Relaxed structures from a DFT study of these cases:
- MoO2Cl2 adsorbed on a full inhibitor layer of HCOOH (bound by HCOOH + NH2* → CHO2* + NH3; 4.3 per nm²) on amorphous Si3N4 with 4.3 NH2 and 4.3 NH per nm²
- the reaction [CHO2]* + MoO2Cl2 → Cl* + [CHO2]MoO2Cl at a full inhibitor layer of HCOOH (bound by HCOOH + NH2* → CHO2* + NH3; 4.3 per nm²) on amorphous Si3N4 with 4.3 NH2 and 4.3 NH per nm²
- the reaction N-H* + MoO2Cl2 → N-MoO2Cl* + HCl at a full inhibitor layer of HCOOH (bound by HCOOH + NH2* → CHO2* + NH3; 4.3 per nm²) on amorphous Si3N4 with 4.3 NH2 and 4.3 NH per nm²
- MoO2Cl2 adsorbed on a full inhibitor layer of HCOOH (bound by HCOOH + NH2* → CHO2* + NH3; 4.3 per nm²), less one molecule per cell, on amorphous Si3N4 with 4.3 NH2 and 4.3 NH per nm²
- the reaction N-H* + MoO2Cl2 → N-MoO2Cl* + HCl at a full inhibitor layer of HCOOH (bound by HCOOH + NH2* → CHO2* + NH3; 4.3 per nm²), less one molecule per cell, on amorphous Si3N4 with 4.3 NH2 and 4.3 NH per nm²
- the reaction [CHO2]* + MoO2Cl2 → Cl* + [CHO2]MoO2Cl at a full inhibitor layer of HCOOH (bound by HCOOH + NH2* → CHO2* + NH3; 4.3 per nm²), less one molecule per cell, on amorphous Si3N4 with 4.3 NH2 and 4.3 NH per nm²

They can include metastable forms and reference structures, such as a clean host or a free molecule. Learned potentials proposed many of the starting structures, and made any amorphous part.

A slab (C4ClH23MoN42O10Si31), relaxed in r2SCAN+rVV10 with the first 39 atoms held:
112
Lattice="10.7284 0 0 0.5929 10.8538 0 0 0 25" pbc="T T F"
H 2.188 4.547 6
H 5.754 2.33 6.18
H 10.494 4.261 6.169
H 3.997 7.335 6.398
H 6.981 8.052 6.418
H 3.483 2.948 6.589
H 6.258 10.457 6.727
H 5.228 4.859 6.786
Si 1.007 4.577 6.898
H 1.956 8.568 7.009
H 10.335 1.802 7.179
N 3.734 6.919 7.282
Si 5.192 1.868 7.478
N 3.711 2.662 7.536
N 8.811 6.255 7.483
H 2.967 10.382 7.474
N 5.474 0.144 7.553
H 8.732 0.884 7.606
H 11.187 8.916 7.608
N 0.959 6.191 7.706
Si 7.428 7.49 7.714
N 8.138 0.096 7.828
Si 4.791 5.75 7.882
Si 2.231 7.385 7.867
N 10.335 8.554 8.019
N 1.193 3.546 8.275
Si 10.277 6.88 8.401
N 3.258 10.443 8.433
Si 10.619 2.415 8.501
N 6.178 6.616 8.522
Si 6.697 0.455 8.707
N 6.376 2.136 8.839
Si 2.889 3.427 8.774
Si 9.291 9.658 8.783
Si 8.696 4.95 8.914
N 7.897 8.588 8.904
N 9.094 3.269 8.985
N 3.942 4.813 9.137
N 2.371 7.853 9.543
Si 2.267 0.795 9.618
N 0.543 1.145 9.566
Si 3.486 9.261 9.633
Si 7.493 3.031 9.848
N 9.798 5.961 9.792
N 7.272 4.741 9.886
N 3.094 2.254 9.987
N 4.977 8.632 10.025
Si 6.637 8.915 10.037
Si 6.416 6.194 10.214
N 7.093 10.53 10.339
N 9.635 10.53 10.314
Si 3.93 5.084 10.83
N 3.42 10.557 10.816
Si 10.514 0.279 10.888
Si 1.969 7.054 11.089
N 7.041 7.58 11.085
N 5.005 6.286 11.239
N 2.292 5.332 11.259
N 7.796 2.481 11.473
Si 10.03 5.741 11.457
Si 8.405 10.349 11.509
Si 3.683 2.443 11.61
N 4.662 3.785 11.595
Si 4.696 7.934 11.638
N 0.96 9.68 11.575
N 11.112 7.057 11.73
N 10.516 4.105 11.828
N 3.019 7.988 12.137
N 4.746 1.258 12.24
N 10.48 1.348 12.285
Si 9.425 2.753 12.275
Si 1.448 4.227 12.325
Si 10.617 8.571 12.346
N 8.95 8.856 12.34
Si 4.382 10.706 12.273
N 2.217 2.692 12.528
H 5.011 4.044 12.517
N 8.733 6.023 12.531
Si 7.929 7.495 12.51
Si 6.458 1.784 12.607
N 5.255 9.267 12.614
Si 2.143 9.363 12.798
N 7.371 0.37 12.892
Si 1.296 1.396 13.196
H 8.634 5.416 13.34
N 2.914 10.82 13.312
H 5.654 9.156 13.536
O 9.041 3.167 13.83
H 8.073 10.762 13.788
N 6.183 2.814 13.911
O 1.38 4.914 13.869
O 7.032 7.624 13.927
N 0.844 8.754 13.851
O 3.591 5.299 14.113
H 6.785 3.547 14.252
H 5.327 2.739 14.442
C 2.463 5.321 14.537
O 0.769 1.759 14.733
O 7.084 5.54 14.814
C 6.714 6.678 14.837
H 8.9 1.411 14.908
C 8.963 2.499 15.02
O 9.392 9.941 15.385
H 2.187 5.692 15.533
O 2.77 2.286 15.631
H 6.065 7.1 15.614
Mo 10.846 9.07 15.573
C 1.594 2.095 15.75
O 8.954 3.087 16.055
Cl 10.37 7.054 16.511
O 1.228 9.966 16.475
H 1.024 2.181 16.684

A slab (C4H24N42O8Si31), relaxed in r2SCAN+rVV10 with the first 39 atoms held:
109
Lattice="10.7284 0 0 0.5929 10.8538 0 0 0 25" pbc="T T F"
H 2.188 4.547 6
H 5.754 2.33 6.18
H 10.494 4.261 6.169
H 3.997 7.335 6.398
H 6.981 8.052 6.418
H 3.483 2.948 6.589
H 6.258 10.457 6.727
H 5.228 4.859 6.786
Si 1.007 4.577 6.898
H 1.956 8.568 7.009
H 10.335 1.802 7.179
N 3.734 6.919 7.282
Si 5.192 1.868 7.478
N 3.711 2.662 7.536
N 8.811 6.255 7.483
H 2.967 10.382 7.474
N 5.474 0.144 7.553
H 8.732 0.884 7.606
H 11.187 8.916 7.608
N 0.959 6.191 7.706
Si 7.428 7.49 7.714
N 8.138 0.096 7.828
Si 4.791 5.75 7.882
Si 2.231 7.385 7.867
N 10.335 8.554 8.019
N 1.193 3.546 8.275
Si 10.277 6.88 8.401
N 3.258 10.443 8.433
Si 10.619 2.415 8.501
N 6.178 6.616 8.522
Si 6.697 0.455 8.707
N 6.376 2.136 8.839
Si 2.889 3.427 8.774
Si 9.291 9.658 8.783
Si 8.696 4.95 8.914
N 7.897 8.588 8.904
N 9.094 3.269 8.985
N 3.942 4.813 9.137
N 2.371 7.853 9.543
Si 2.261 0.795 9.614
N 0.538 1.137 9.563
Si 3.479 9.264 9.635
Si 7.492 3.032 9.847
N 9.811 5.945 9.791
N 7.273 4.744 9.888
N 3.086 2.257 9.985
N 4.974 8.638 10.021
Si 6.632 8.922 10.031
Si 6.418 6.2 10.211
N 7.099 10.531 10.341
N 9.639 10.513 10.317
Si 3.932 5.094 10.827
N 3.411 10.561 10.812
Si 10.519 0.258 10.894
Si 1.956 7.076 11.101
N 7.045 7.589 11.073
N 5.01 6.294 11.239
N 2.294 5.345 11.261
N 7.795 2.487 11.474
Si 10.032 5.752 11.462
Si 8.411 10.329 11.513
Si 3.688 2.448 11.598
N 4.664 3.793 11.591
Si 4.688 7.942 11.633
N 0.952 9.68 11.62
N 11.101 7.059 11.75
N 10.515 4.123 11.898
N 3.023 7.997 12.144
N 4.749 1.26 12.214
N 10.493 1.362 12.265
Si 9.423 2.746 12.262
Si 1.469 4.238 12.323
Si 4.377 10.712 12.261
Si 10.631 8.57 12.44
N 8.949 8.853 12.379
N 2.226 2.703 12.529
H 5.024 4.046 12.51
N 8.723 6.031 12.521
Si 7.923 7.504 12.497
Si 6.451 1.774 12.615
N 5.259 9.276 12.604
N 7.36 0.358 12.882
Si 2.13 9.365 12.851
Si 1.298 1.397 13.18
H 8.475 5.376 13.251
N 2.93 10.838 13.314
H 5.641 9.164 13.532
O 8.896 2.944 13.828
H 8.136 10.825 13.794
N 6.115 2.77 13.933
O 1.455 4.93 13.886
O 6.978 7.566 13.9
N 0.857 8.799 13.88
O 3.677 5.284 14.113
H 5.216 2.697 14.388
H 6.792 3.264 14.487
C 2.554 5.302 14.545
H 0.949 8.13 14.63
O 0.765 1.808 14.716
H 10.142 4.292 14.737
O 7.172 5.507 14.826
C 6.676 6.599 14.781
C 9.385 3.523 14.943
H 5.906 6.943 15.483
O 2.761 2.354 15.629
H 2.3 5.642 15.56
C 1.574 2.199 15.716
O 8.991 3.236 16.033
H 0.985 2.371 16.628

A slab (C4H24N42O8Si31), relaxed in r2SCAN+rVV10 with the first 39 atoms held:
109
Lattice="10.7284 0 0 0.5929 10.8538 0 0 0 25" pbc="T T F"
H 2.188 4.547 6
H 5.754 2.33 6.18
H 10.494 4.261 6.169
H 3.997 7.335 6.398
H 6.981 8.052 6.418
H 3.483 2.948 6.589
H 6.258 10.457 6.727
H 5.228 4.859 6.786
Si 1.007 4.577 6.898
H 1.956 8.568 7.009
H 10.335 1.802 7.179
N 3.734 6.919 7.282
Si 5.192 1.868 7.478
N 3.711 2.662 7.536
N 8.811 6.255 7.483
H 2.967 10.382 7.474
N 5.474 0.144 7.553
H 8.732 0.884 7.606
H 11.187 8.916 7.608
N 0.959 6.191 7.706
Si 7.428 7.49 7.714
N 8.138 0.096 7.828
Si 4.791 5.75 7.882
Si 2.231 7.385 7.867
N 10.335 8.554 8.019
N 1.193 3.546 8.275
Si 10.277 6.88 8.401
N 3.258 10.443 8.433
Si 10.619 2.415 8.501
N 6.178 6.616 8.522
Si 6.697 0.455 8.707
N 6.376 2.136 8.839
Si 2.889 3.427 8.774
Si 9.291 9.658 8.783
Si 8.696 4.95 8.914
N 7.897 8.588 8.904
N 9.094 3.269 8.985
N 3.942 4.813 9.137
N 2.371 7.853 9.543
Si 2.269 0.798 9.612
N 0.547 1.14 9.556
Si 3.48 9.263 9.637
Si 7.493 3.035 9.842
N 9.806 5.95 9.793
N 7.269 4.742 9.88
N 3.093 2.259 9.988
N 4.976 8.641 10.027
Si 6.634 8.921 10.034
Si 6.414 6.197 10.215
N 7.099 10.534 10.338
N 9.642 10.539 10.305
Si 3.92 5.094 10.824
N 3.425 10.567 10.809
Si 10.533 0.251 10.883
Si 1.95 7.077 11.108
N 7.031 7.589 11.083
N 5 6.291 11.233
N 2.285 5.343 11.272
N 7.802 2.496 11.476
Si 10.013 5.76 11.465
Si 8.418 10.346 11.502
Si 3.682 2.449 11.606
N 4.658 3.795 11.59
Si 4.69 7.938 11.635
N 0.965 9.668 11.596
N 11.097 7.056 11.763
N 10.496 4.123 11.9
N 3.025 7.993 12.148
N 4.749 1.266 12.234
N 10.509 1.353 12.253
Si 9.436 2.736 12.252
Si 1.451 4.237 12.332
N 8.954 8.874 12.333
Si 4.384 10.707 12.262
Si 10.627 8.581 12.436
N 2.22 2.705 12.533
H 4.985 4.074 12.51
N 8.677 6.015 12.495
Si 7.935 7.521 12.492
Si 6.455 1.789 12.592
N 5.267 9.269 12.613
Si 2.129 9.362 12.846
N 7.367 0.38 12.877
Si 1.304 1.389 13.178
N 2.936 10.831 13.309
H 8.717 5.521 13.389
H 5.529 9.118 13.578
H 8.091 10.801 13.777
N 6.187 2.819 13.912
O 9.054 2.798 13.879
O 1.397 4.917 13.895
O 7.03 7.558 13.93
N 0.844 8.836 13.87
H 6.753 3.611 14.164
O 3.625 5.19 14.153
H 5.282 2.832 14.361
C 2.495 5.278 14.558
O 0.821 1.792 14.743
H 0.861 8.222 14.669
C 9.017 3.519 14.974
O 8.644 4.666 15.051
C 7.679 7.601 15.104
O 8.869 7.707 15.225
H 2.235 5.68 15.549
O 2.885 2.241 15.562
C 1.697 2.131 15.696
H 9.326 2.936 15.851
H 6.974 7.533 15.943
H 1.172 2.312 16.647

A slab (C4Cl2H24MoN42O10Si31), relaxed in r2SCAN+rVV10 with the first 39 atoms held:
114
Lattice="10.7284 0 0 0.5929 10.8538 0 0 0 25" pbc="T T F"
H 2.188 4.547 6
H 5.754 2.33 6.18
H 10.494 4.261 6.169
H 3.997 7.335 6.398
H 6.981 8.052 6.418
H 3.483 2.948 6.589
H 6.258 10.457 6.727
H 5.228 4.859 6.786
Si 1.007 4.577 6.898
H 1.956 8.568 7.009
H 10.335 1.802 7.179
N 3.734 6.919 7.282
Si 5.192 1.868 7.478
N 3.711 2.662 7.536
N 8.811 6.255 7.483
H 2.967 10.382 7.474
N 5.474 0.144 7.553
H 8.732 0.884 7.606
H 11.187 8.916 7.608
N 0.959 6.191 7.706
Si 7.428 7.49 7.714
N 8.138 0.096 7.828
Si 4.791 5.75 7.882
Si 2.231 7.385 7.867
N 10.335 8.554 8.019
N 1.193 3.546 8.275
Si 10.277 6.88 8.401
N 3.258 10.443 8.433
Si 10.619 2.415 8.501
N 6.178 6.616 8.522
Si 6.697 0.455 8.707
N 6.376 2.136 8.839
Si 2.889 3.427 8.774
Si 9.291 9.658 8.783
Si 8.696 4.95 8.914
N 7.897 8.588 8.904
N 9.094 3.269 8.985
N 3.942 4.813 9.137
N 2.371 7.853 9.543
Si 2.262 0.797 9.615
N 0.539 1.139 9.565
Si 3.481 9.262 9.632
Si 7.494 3.03 9.844
N 9.812 5.946 9.79
N 7.276 4.744 9.895
N 3.073 2.267 10.002
N 4.975 8.633 10.011
Si 6.632 8.923 10.03
Si 6.417 6.2 10.211
N 7.103 10.531 10.336
N 9.646 10.518 10.314
Si 3.93 5.094 10.828
N 3.42 10.561 10.804
Si 10.526 0.259 10.898
Si 1.957 7.079 11.104
N 7.039 7.591 11.075
N 5.009 6.292 11.239
N 2.296 5.346 11.272
N 7.801 2.474 11.465
Si 10.031 5.758 11.462
Si 8.419 10.336 11.507
Si 3.682 2.452 11.617
N 4.654 3.798 11.603
Si 4.695 7.944 11.629
N 0.964 9.685 11.625
N 11.1 7.066 11.746
N 10.513 4.122 11.881
N 3.029 7.995 12.146
N 4.75 1.263 12.216
Si 4.387 10.711 12.245
N 10.497 1.369 12.271
Si 9.424 2.751 12.258
Si 1.458 4.244 12.331
Si 10.637 8.578 12.443
N 8.957 8.858 12.363
H 5.038 4.047 12.514
N 8.739 6.047 12.539
Si 7.929 7.517 12.494
Si 6.462 1.767 12.608
N 2.225 2.712 12.578
N 5.264 9.279 12.59
N 7.386 0.367 12.883
Si 2.14 9.362 12.86
H 8.342 5.328 13.128
Si 1.295 1.388 13.201
N 2.943 10.842 13.301
H 5.696 9.203 13.502
O 8.883 2.987 13.812
H 7.982 10.735 13.768
N 6.126 2.777 13.912
O 1.39 4.999 13.862
O 7.003 7.626 13.899
N 0.86 8.808 13.882
O 3.607 5.143 14.271
H 5.227 2.69 14.357
H 6.801 3.25 14.487
C 2.458 5.346 14.572
H 10.035 4.443 14.686
O 6.924 5.514 14.698
C 6.604 6.668 14.746
H 0.942 8.173 14.661
C 9.252 3.703 14.896
Cl 0.743 1.769 15.162
O 6.185 10.158 15.368
H 2.158 5.854 15.503
H 5.936 7.084 15.513
O 3.957 1.411 15.695
O 3.674 9.314 15.881
O 8.73 3.543 15.958
Mo 4.887 10.328 16.435
C 3.425 1.82 16.783
H 3.066 2.848 16.865
O 3.363 1.005 17.733
Cl 5.669 9.417 18.347

A slab (C3ClH23N42O6Si31), relaxed in r2SCAN+rVV10 with the first 39 atoms held:
106
Lattice="10.7284 0 0 0.5929 10.8538 0 0 0 25" pbc="T T F"
H 2.188 4.547 6
H 5.754 2.33 6.18
H 10.494 4.261 6.169
H 3.997 7.335 6.398
H 6.981 8.052 6.418
H 3.483 2.948 6.589
H 6.258 10.457 6.727
H 5.228 4.859 6.786
Si 1.007 4.577 6.898
H 1.956 8.568 7.009
H 10.335 1.802 7.179
N 3.734 6.919 7.282
Si 5.192 1.868 7.478
N 3.711 2.662 7.536
N 8.811 6.255 7.483
H 2.967 10.382 7.474
N 5.474 0.144 7.553
H 8.732 0.884 7.606
H 11.187 8.916 7.608
N 0.959 6.191 7.706
Si 7.428 7.49 7.714
N 8.138 0.096 7.828
Si 4.791 5.75 7.882
Si 2.231 7.385 7.867
N 10.335 8.554 8.019
N 1.193 3.546 8.275
Si 10.277 6.88 8.401
N 3.258 10.443 8.433
Si 10.619 2.415 8.501
N 6.178 6.616 8.522
Si 6.697 0.455 8.707
N 6.376 2.136 8.839
Si 2.889 3.427 8.774
Si 9.291 9.658 8.783
Si 8.696 4.95 8.914
N 7.897 8.588 8.904
N 9.094 3.269 8.985
N 3.942 4.813 9.137
N 2.371 7.853 9.543
Si 2.262 0.797 9.615
N 0.54 1.142 9.568
Si 3.48 9.262 9.633
Si 7.493 3.03 9.848
N 9.811 5.947 9.789
N 7.276 4.745 9.895
N 3.079 2.264 9.995
N 4.975 8.635 10.013
Si 6.632 8.923 10.031
Si 6.417 6.2 10.211
N 7.103 10.532 10.339
N 9.647 10.519 10.313
Si 3.93 5.091 10.827
N 3.417 10.561 10.806
Si 10.526 0.262 10.9
Si 1.959 7.073 11.101
N 7.035 7.592 11.08
N 5.009 6.29 11.238
N 2.295 5.34 11.267
N 7.794 2.478 11.47
Si 10.031 5.755 11.461
Si 8.42 10.331 11.506
Si 3.682 2.449 11.61
N 4.66 3.794 11.605
Si 4.695 7.941 11.627
N 0.964 9.682 11.618
N 11.103 7.06 11.743
N 10.51 4.118 11.878
N 3.029 7.992 12.143
N 4.747 1.259 12.212
N 10.494 1.364 12.279
Si 9.423 2.747 12.262
Si 1.457 4.236 12.327
Si 4.379 10.71 12.253
Si 10.641 8.572 12.435
N 8.962 8.856 12.362
H 5.018 4.063 12.519
N 8.743 6.05 12.543
Si 7.932 7.519 12.498
Si 6.453 1.762 12.617
N 2.226 2.704 12.562
N 5.261 9.277 12.596
N 7.371 0.353 12.88
Si 2.138 9.361 12.852
H 8.323 5.32 13.104
Si 1.296 1.389 13.217
N 2.941 10.832 13.308
H 5.673 9.178 13.512
O 8.879 2.981 13.814
H 8.121 10.801 13.789
O 1.396 4.971 13.865
O 7.014 7.637 13.914
N 0.861 8.799 13.876
N 6.124 2.709 13.967
O 3.617 5.164 14.217
H 5.19 2.75 14.339
H 6.79 3.203 14.535
C 2.474 5.294 14.574
O 6.841 5.483 14.578
H 0.94 8.145 14.64
H 10.052 4.428 14.679
C 6.57 6.643 14.702
C 9.246 3.714 14.89
Cl 0.81 1.815 15.166
H 5.915 7.037 15.491
H 2.187 5.705 15.553
O 8.697 3.592 15.943

A slab (C3ClH23N42O6Si31), relaxed in r2SCAN+rVV10 with the first 39 atoms held:
106
Lattice="10.7284 0 0 0.5929 10.8538 0 0 0 25" pbc="T T F"
H 2.188 4.547 6
H 5.754 2.33 6.18
H 10.494 4.261 6.169
H 3.997 7.335 6.398
H 6.981 8.052 6.418
H 3.483 2.948 6.589
H 6.258 10.457 6.727
H 5.228 4.859 6.786
Si 1.007 4.577 6.898
H 1.956 8.568 7.009
H 10.335 1.802 7.179
N 3.734 6.919 7.282
Si 5.192 1.868 7.478
N 3.711 2.662 7.536
N 8.811 6.255 7.483
H 2.967 10.382 7.474
N 5.474 0.144 7.553
H 8.732 0.884 7.606
H 11.187 8.916 7.608
N 0.959 6.191 7.706
Si 7.428 7.49 7.714
N 8.138 0.096 7.828
Si 4.791 5.75 7.882
Si 2.231 7.385 7.867
N 10.335 8.554 8.019
N 1.193 3.546 8.275
Si 10.277 6.88 8.401
N 3.258 10.443 8.433
Si 10.619 2.415 8.501
N 6.178 6.616 8.522
Si 6.697 0.455 8.707
N 6.376 2.136 8.839
Si 2.889 3.427 8.774
Si 9.291 9.658 8.783
Si 8.696 4.95 8.914
N 7.897 8.588 8.904
N 9.094 3.269 8.985
N 3.942 4.813 9.137
N 2.371 7.853 9.543
Si 2.267 0.797 9.613
N 0.546 1.141 9.56
Si 3.482 9.262 9.634
Si 7.494 3.035 9.838
N 9.807 5.949 9.792
N 7.268 4.742 9.878
N 3.084 2.262 9.994
N 4.977 8.635 10.021
Si 6.634 8.921 10.034
Si 6.415 6.196 10.215
N 7.098 10.535 10.339
N 9.642 10.539 10.307
Si 3.918 5.094 10.821
N 3.432 10.565 10.804
Si 10.533 0.254 10.889
Si 1.952 7.076 11.108
N 7.029 7.59 11.086
N 5.002 6.286 11.236
N 2.288 5.34 11.276
N 7.801 2.5 11.472
Si 10.015 5.762 11.464
Si 8.416 10.342 11.503
Si 3.671 2.449 11.613
N 4.65 3.794 11.595
Si 4.695 7.936 11.633
N 0.971 9.671 11.596
N 11.099 7.059 11.758
N 10.497 4.123 11.9
N 3.029 7.989 12.149
N 4.746 1.269 12.236
N 10.506 1.356 12.263
Si 9.433 2.741 12.257
Si 1.448 4.239 12.342
N 8.959 8.874 12.331
Si 4.387 10.705 12.255
Si 10.632 8.582 12.435
H 4.962 4.087 12.516
N 8.678 6.014 12.493
Si 7.941 7.521 12.492
Si 6.454 1.793 12.579
N 2.218 2.704 12.559
N 5.271 9.269 12.604
Si 2.134 9.361 12.849
N 7.343 0.369 12.873
Si 1.299 1.383 13.211
N 2.947 10.828 13.304
H 8.746 5.534 13.396
H 5.58 9.133 13.556
H 7.574 0.009 13.785
N 6.204 2.829 13.907
O 9.013 2.785 13.873
O 1.387 4.967 13.878
O 7.041 7.568 13.934
N 0.848 8.837 13.868
H 6.728 3.675 14.062
H 5.277 2.903 14.299
O 3.609 4.995 14.273
C 2.47 5.23 14.597
H 0.854 8.242 14.681
C 8.895 3.505 14.968
O 8.668 4.691 15.012
C 7.703 7.632 15.101
Cl 0.866 1.814 15.181
O 8.895 7.728 15.208
H 2.198 5.704 15.552
H 8.989 2.885 15.866
H 7.006 7.592 15.949
